Relaxed surfaces of YNi4Ga6 (P-6m2)

Miller indices refer to the conventional cell with roughly a = 7.0 Å, c = 3.9 Å. A slab's termination, or an adsorbate's site, needn't be the most stable one. Unless it was free, the lattice is the bulk crystal's, which may come from another functional.

A (10-10) slab (12 Ga, 8 Ni and 2 Y atoms), relaxed in r2SCAN with the first 8 atoms held:
22
Lattice="3.8972 0 0 0 6.8668 0 0 0 26.0191" pbc="T T F"
Ni 1.949 2.159 11.176
Ni 1.949 4.708 11.176
Ga 0 3.433 12.014
Y 0 0 12.422
Ga 1.949 2.034 13.597
Ga 1.949 4.832 13.597
Ni 0 3.433 14.405
Ni 1.949 0 14.915
Ga 1.949 1.399 7.745
Ga 1.949 5.468 7.745
Ni 0 0 8.37
Ni 1.949 3.433 8.989
Ga 0 2.05 9.63
Ga 0 4.817 9.63
Ga 1.949 0 10.114
Ga 0 1.345 15.609
Ga 0 5.522 15.609
Ga 1.949 3.433 15.94
Ni 1.949 1.275 17.215
Ni 1.949 5.592 17.215
Ga 0 0 18.004
Y 0 3.433 18.012

A (10-10) slab (24 Ga, 16 Ni and 4 Y atoms), relaxed in r2SCAN with the first 14 atoms held:
44
Lattice="3.8972 0 0 0 13.7336 0 0 0 27.1936" pbc="T T F"
Ni 1.949 1.275 12.351
Ni 1.949 5.592 12.351
Ni 1.949 8.142 12.351
Ni 1.949 12.459 12.351
Ga 0 0 13.188
Ga 0 6.867 13.188
Y 0 3.433 13.597
Y 0 10.3 13.597
Ga 1.949 1.399 14.771
Ga 1.949 5.468 14.771
Ga 1.949 8.266 14.771
Ga 1.949 12.335 14.771
Ni 0 0 15.579
Ni 0 6.867 15.579
Y 0 0 8.193
Ga 1.949 2.201 8.694
Ga 1.949 11.532 8.694
Ga 1.949 4.895 8.884
Ga 1.949 8.838 8.884
Ni 0 3.452 9.493
Ni 0 10.282 9.493
Ni 1.949 0 10.199
Ni 1.949 6.867 10.196
Ga 0 5.472 10.815
Ga 0 8.262 10.815
Ga 0 1.445 10.854
Ga 0 12.288 10.854
Ga 1.949 3.424 11.231
Ga 1.949 10.31 11.231
Ni 1.949 3.445 16.07
Ni 1.949 10.289 16.07
Ga 0 2.1 16.735
Ga 0 11.634 16.735
Ga 0 4.87 16.868
Ga 0 8.863 16.868
Ga 1.949 0 17.081
Ga 1.949 6.867 17.653
Ni 1.949 4.549 18.317
Ni 1.949 9.185 18.317
Ni 1.949 2.096 18.351
Ni 1.949 11.638 18.351
Ga 0 3.329 19.149
Ga 0 10.405 19.149
Y 0 0 19.16

A (20-21) slab (30 Ga, 20 Ni and 5 Y atoms), relaxed in r2SCAN with the first 15 atoms held:
55
Lattice="6.8668 0 0 3.4334 9.804 0 0 0 26.3434" pbc="T T F"
Ni 3.433 6.743 11.602
Ni 6.867 8.602 12.378
Ga 6.867 6.072 12.48
Ga 3.433 3.346 12.841
Ga 2.034 0.837 12.918
Ga 4.832 0.837 12.918
Y 6.867 3.098 13.166
Ga 4.796 7.876 13.328
Ga 8.937 7.876 13.328
Ni 2.159 5.404 13.357
Ni 4.708 5.404 13.357
Ni 6.867 0.037 13.966
Ni 3.433 1.896 14.742
Ga 6.867 9.171 14.844
Ga 3.433 6.445 15.205
Ni 6.867 2.392 7.823
Ga 3.433 9.728 7.8
Ga 5.51 4.406 8.115
Ga 8.224 4.406 8.115
Ga 6.867 7.029 8.068
Ga 2.09 1.622 8.567
Ga 4.777 1.622 8.567
Y 3.433 6.669 8.592
Ni 5.544 8.992 8.611
Ni 8.189 8.992 8.611
Ni 3.433 3.622 9.147
Ni 6.867 5.544 10.052
Ga 6.867 2.979 10.16
Ga 3.433 0.23 10.439
Ga 5.484 7.551 10.559
Ga 8.249 7.551 10.559
Ga 2.075 4.763 10.927
Ga 4.791 4.763 10.927
Y 3.433 9.781 10.869
Ni 2.166 2.308 10.988
Ni 4.7 2.308 10.988
Ga 2.086 3.909 15.297
Ga 4.781 3.909 15.297
Y 6.867 6.206 15.528
Ga 1.372 1.124 15.686
Ga 5.495 1.124 15.686
Ni 4.683 8.494 15.743
Ni 9.05 8.494 15.743
Ni 6.867 3.099 16.193
Ni 3.433 5.016 17.17
Y 6.867 9.346 17.72
Ga 3.433 2.581 17.819
Ga 4.733 7.053 17.752
Ga 9.001 7.053 17.752
Ga 3.433 9.449 17.848
Ni 1.211 1.746 17.946
Ni 5.656 1.746 17.946
Ga 5.554 4.188 17.981
Ga 8.18 4.188 17.981
Ni 6.867 6.176 18.241

A (11-20) slab (18 Ga, 12 Ni and 3 Y atoms), relaxed in r2SCAN:
33
Lattice="3.8972 0 0 0 11.8936 0 0 0 24.9648" pbc="T T F"
Ga 1.949 1.062 7.715
Ga 0 9.024 7.749
Ni 1.949 10.522 7.821
Ni 0 2.055 8.92
Ga 1.949 3.578 8.882
Ni 1.949 8.394 9.011
Ga 0 11.509 8.978
Y 0 6.006 9.261
Ni 1.949 10.719 10.331
Ga 1.949 1.255 10.451
Ga 0 9.163 10.45
Ga 0 3.172 11.059
Ga 1.949 7.169 11.107
Ni 1.949 4.703 11.176
Ni 1.949 2.542 12.482
Ga 0 5.512 12.482
Ni 0 7.913 12.482
Ga 1.949 9.572 12.482
Y 0 11.884 12.482
Ni 1.949 4.703 13.789
Ga 0 3.172 13.906
Ga 1.949 7.169 13.858
Ga 1.949 1.255 14.514
Ga 0 9.163 14.514
Ni 1.949 10.719 14.634
Y 0 6.006 15.704
Ni 0 2.055 16.044
Ni 1.949 8.394 15.953
Ga 0 11.509 15.987
Ga 1.949 3.578 16.083
Ni 1.949 10.522 17.144
Ga 0 9.024 17.216
Ga 1.949 1.062 17.25

A (30-31) slab (36 Ga, 24 Ni and 6 Y atoms), relaxed in r2SCAN with the first 26 atoms held:
66
Lattice="6.8668 0 0 3.4334 13.1171 0 0 0 25.9011" pbc="T T F"
Y 0 0 11.184
Ni 6.867 8.745 11.184
Ga 5.468 10.848 11.347
Ga 8.266 10.848 11.347
Ga 6.867 6.276 11.74
Ga 4.796 8.203 12.249
Ga 8.937 8.203 12.249
Ni 3.433 10.25 12.522
Ga 3.433 3.659 12.586
Ni 2.159 5.776 12.723
Ni 4.708 5.776 12.723
Y 6.867 3.474 12.951
Ni 6.867 12.218 12.951
Ga 2.034 1.204 13.114
Ga 4.832 1.204 13.114
Ga 6.867 9.749 13.507
Ga 4.796 11.676 14.016
Ga 8.937 11.676 14.016
Ni 6.867 0.607 14.289
Ga 3.433 7.133 14.353
Ni 4.708 9.249 14.49
Ni 9.025 9.249 14.49
Ni 3.433 2.575 14.717
Y 6.867 6.947 14.717
Ga 2.034 4.678 14.881
Ga 4.832 4.678 14.881
Ni 6.868 1.761 7.849
Ga 1.388 3.775 7.954
Ga 5.481 3.775 7.956
Ga 3.436 12.454 8.207
Ga 2.096 1.15 8.696
Ga 4.774 1.151 8.697
Ni 3.434 3.198 8.994
Ga 6.871 9.896 8.995
Ni 5.541 11.904 9.166
Ni 8.197 11.906 9.167
Ni 6.867 5.285 9.36
Ga 5.509 7.335 9.486
Ga 8.226 7.335 9.486
Y 3.433 9.63 9.561
Ga 6.868 2.777 10.083
Ga 2.084 4.743 10.435
Ga 4.784 4.743 10.435
Ni 3.435 6.814 10.718
Ga 3.435 0.142 10.782
Ni 2.17 2.299 10.974
Ni 4.697 2.3 10.974
Ga 3.432 0.041 15.219
Ga 1.374 1.979 15.721
Ga 5.492 1.978 15.722
Ni 6.866 4.013 15.956
Y 6.866 10.39 16.311
Ga 3.431 10.584 16.306
Ni 4.692 12.674 16.32
Ni 9.04 12.674 16.319
Ni 3.434 6.092 16.524
Ga 4.73 8.183 16.738
Ga 9.001 8.181 16.736
Ni 6.865 7.434 17.407
Ga 3.433 3.86 17.493
Ga 5.556 5.435 17.493
Ga 8.176 5.436 17.49
Ga 6.865 0.885 17.932
Y 3.434 0.988 17.882
Ni 1.231 2.99 17.859
Ni 5.636 2.99 17.86

A (21-30) slab (30 Ga, 20 Ni and 5 Y atoms), relaxed in r2SCAN with the first 22 atoms held:
55
Lattice="3.8972 0 0 0 18.1678 0 0 0 27.7481" pbc="T T F"
Ni 1.949 2.448 12.146
Ga 1.949 13.217 12.145
Y 0 0 12.617
Ga 1.949 7.257 12.645
Ni 1.949 10.863 12.725
Ga 0 9.351 12.926
Ni 1.949 4.857 12.981
Ga 1.949 15.861 13.061
Ga 0 3.378 13.355
Ni 0 14.275 13.367
Ga 0 11.927 13.818
Ga 1.949 1.538 14.393
Ni 1.949 8.936 14.394
Y 0 6.489 14.865
Ga 1.949 13.746 14.893
Ni 1.949 17.352 14.972
Ni 1.949 11.345 15.228
Ga 0 15.84 15.174
Ga 1.949 4.182 15.309
Ni 0 2.595 15.614
Ga 0 9.866 15.603
Ga 0 0.248 16.066
Ga 1.949 0.108 7.81
Ni 1.949 15.867 8.282
Ga 0 14.365 8.504
Ga 1.949 2.797 8.69
Ni 0 1.231 8.868
Ga 0 17.016 9.236
Ni 1.949 14.017 9.861
Ga 1.949 6.67 9.953
Ga 1.949 0.725 10.469
Ni 1.949 4.359 10.498
Y 0 11.714 10.564
Ga 0 2.858 10.655
Ga 1.949 9.303 10.705
Ni 1.949 16.512 10.72
Ni 0 7.851 11.007
Ga 0 15.028 11.124
Ga 0 5.482 11.551
Ga 1.949 8.089 16.629
Ni 1.949 15.417 16.719
Y 0 12.968 16.924
Ga 1.949 2.073 17.045
Ni 1.949 5.726 17.198
Ga 0 4.204 17.369
Ni 1.949 17.79 17.542
Ga 1.949 10.669 17.709
Ni 0 9.169 17.93
Ga 0 16.327 17.879
Ga 0 6.772 18.381
Ni 1.949 3.652 18.92
Y 0 1.391 19.003
Ga 1.949 8.416 19.356
Ni 1.949 5.99 19.689
Ga 0 4.554 20.044

A (11-21) slab (30 Ga, 20 Ni and 5 Y atoms), relaxed in r2SCAN with the first 22 atoms held:
55
Lattice="7.8956 0 0 -1.0624 7.8238 0 0 0 27.4901" pbc="T T F"
Ga 6.833 3.614 11.58
Ga 4.655 1.758 11.846
Ni 1.008 4.943 11.846
Ga 2.047 7.174 12.111
Ni 6.686 5.761 12.802
Ga 4.809 7.292 12.896
Ga 0.738 0.224 13.134
Ni 6.833 1.797 13.134
Y 3.847 4.405 13.134
Ga 1.116 3.063 13.372
Ni 2.885 1.409 13.466
Ga 0.861 5.817 14.157
Ga 6.578 3.961 14.422
Ni 2.932 7.146 14.422
Ga 5.033 1.553 14.688
Ni 1.777 0.14 15.379
Ga -0.101 1.67 15.472
Ga 2.662 2.427 15.71
Ni 0.861 4 15.71
Y 5.771 6.607 15.71
Ga 3.04 5.266 15.949
Ni 4.809 3.612 16.042
Ga 0.81 2.999 7.766
Ni 2.647 1.556 7.954
Ga 3.798 3.611 8.026
Ni 1.995 5.121 8.072
Ga 4.054 6.436 8.056
Y 6.777 7.79 8.245
Ni 5.823 4.849 8.45
Ga 4.967 1.379 8.803
Ga 1.708 7.321 9.119
Ni 6.912 2.736 9.254
Ga 0.105 4.982 9.483
Ni 4.745 3.558 10.284
Ga 2.888 5.096 10.345
Ni 3.83 7.466 10.534
Y 1.945 2.148 10.571
Ga 5.613 5.871 10.598
Ga 7.066 0.9 10.857
Ni -0.087 7.021 10.873
Ga 3.849 0.171 16.731
Ni 5.892 1.495 16.956
Ga 0.676 6.135 16.96
Ga 6.946 3.752 17.194
Ni 3.715 2.333 18.005
Y 0.842 1.021 18.218
Ni 2.878 6.12 18.291
Ga 4.698 4.553 18.385
Ni 6.674 5.923 18.464
Ga 1.977 3.855 18.612
Ga 4.921 7.443 18.603
Ga 5.879 2.224 19.318
Ni -0.268 3.843 19.416
Ga 3.632 0.421 19.457
Ga 0.805 6.081 19.655

A (10-11) slab (24 Ga, 16 Ni and 4 Y atoms), relaxed in r2SCAN with the first 16 atoms held:
44
Lattice="6.8668 0 0 3.4334 7.11 0 0 0 28.2988" pbc="T T F"
Ni 2.159 4.247 12.08
Ni 4.708 4.247 12.08
Ni 3.433 0.478 12.22
Ga 4.796 6.588 12.875
Ga 8.937 6.588 12.875
Ga 2.034 2.222 13.407
Ga 4.832 2.222 13.407
Ni 6.867 1.12 14.13
Ga 3.433 4.614 14.169
Y 6.867 4.272 14.393
Ga 3.433 0.195 14.735
Ni 4.708 6.383 15.34
Ni 9.025 6.383 15.34
Ni 3.433 2.614 15.48
Ga 1.363 1.615 16.135
Ga 5.504 1.615 16.135
Ga 3.433 0.503 7.798
Y 6.867 0.129 8.15
Ga 6.867 3.193 8.212
Ni 2.041 2.119 8.852
Ni 4.826 2.119 8.852
Ni 6.867 5.508 8.93
Ga 4.822 4.443 9.554
Ga 8.911 4.443 9.554
Ga 2.058 0.076 10.205
Ga 4.808 0.076 10.205
Ni 3.433 6.059 10.81
Ga 3.433 2.5 10.855
Y 6.867 2.117 11.192
Ga 6.867 5.126 11.455
Ga 4.783 4.325 16.701
Ga 8.95 4.325 16.701
Ni 6.867 3.265 17.287
Ga 3.433 6.668 17.416
Y 6.867 6.451 17.629
Ni 1.22 1.403 18.544
Ni 5.647 1.403 18.544
Ga 3.433 2.194 18.719
Ni 3.433 4.691 18.857
Ga 5.559 3.705 19.331
Ga 8.174 3.705 19.331
Ga 4.764 6.559 19.894
Ga 8.97 6.559 19.894
Ni 6.867 5.498 20.182

A (21-31) slab (36 Ga, 24 Ni and 6 Y atoms), relaxed in r2SCAN with the first 26 atoms held:
66
Lattice="7.8956 0 0 0.8613 10.352 0 0 0 27.0567" pbc="T T F"
Ni 5.057 0.201 11.545
Ga 4.102 6.338 11.544
Ni 1.924 5.052 11.628
Ga 3.847 9.2 11.618
Ga 0.962 2.737 11.977
Ga 3.724 3.529 12.02
Ni 5.871 4.759 12.046
Ni 2.839 1.231 12.268
Ga 1.669 7.468 12.337
Y 0 0 12.926
Ga 8.019 5.202 13.194
Ni 6.98 2.975 13.492
Ga 6.026 9.112 13.491
Ga 4.91 1.622 13.566
Ni 3.847 7.826 13.575
Ga 2.885 5.511 13.924
Ga 5.648 6.303 13.967
Ni 7.795 7.533 13.993
Ni 4.763 4.005 14.215
Ga 3.592 10.242 14.285
Y 1.924 2.774 14.874
Ga 2.047 7.976 15.141
Ga 7.088 1.534 15.438
Ni 1.008 5.75 15.439
Ni 4.91 0.248 15.523
Ga 6.833 4.396 15.513
Ga 0.201 0.541 7.816
Ga 1.562 8.05 8.007
Ga 5.649 7.417 8.15
Ni 7.332 9.064 8.266
Ni 3.072 9.756 8.27
Ga 5.777 1.674 8.416
Ni 7.752 6.563 8.681
Y 4.954 4.614 9.266
Ga 5.224 9.875 9.252
Ga 2.171 3.428 9.425
Ga 2.143 6.055 9.456
Ni 3.833 7.751 9.51
Ni 7.893 2.315 9.596
Ni 3.986 1.905 10.03
Ga 1.787 0.782 10.133
Ga 7.75 4.679 10.205
Ga 7.816 10.322 10.195
Ni 1.74 8.832 10.363
Y 6.861 7.537 11.039
Ga 6.134 2.415 11.239
Ga 4.79 8.261 15.808
Ga 7.591 9.093 15.946
Ni 1.812 10.296 15.896
Ga 4.703 2.618 16.204
Ni 6.712 6.786 16.166
Y 3.819 5.536 16.763
Ga 3.081 0.394 16.973
Ni 2.938 8.419 17.364
Ni 6.871 3.02 17.489
Ga 1.045 4.344 17.497
Ga 0.902 7.091 17.618
Ni 2.8 2.786 17.744
Ga 0.794 1.476 17.873
Ni 0.812 9.49 18.097
Ga 6.588 5.363 18.198
Ga 6.159 0.832 18.363
Y 5.833 8.45 18.463
Ga 4.844 3.215 18.838
Ni 3.902 0.964 19.095
Ga 2.908 9.819 19.288
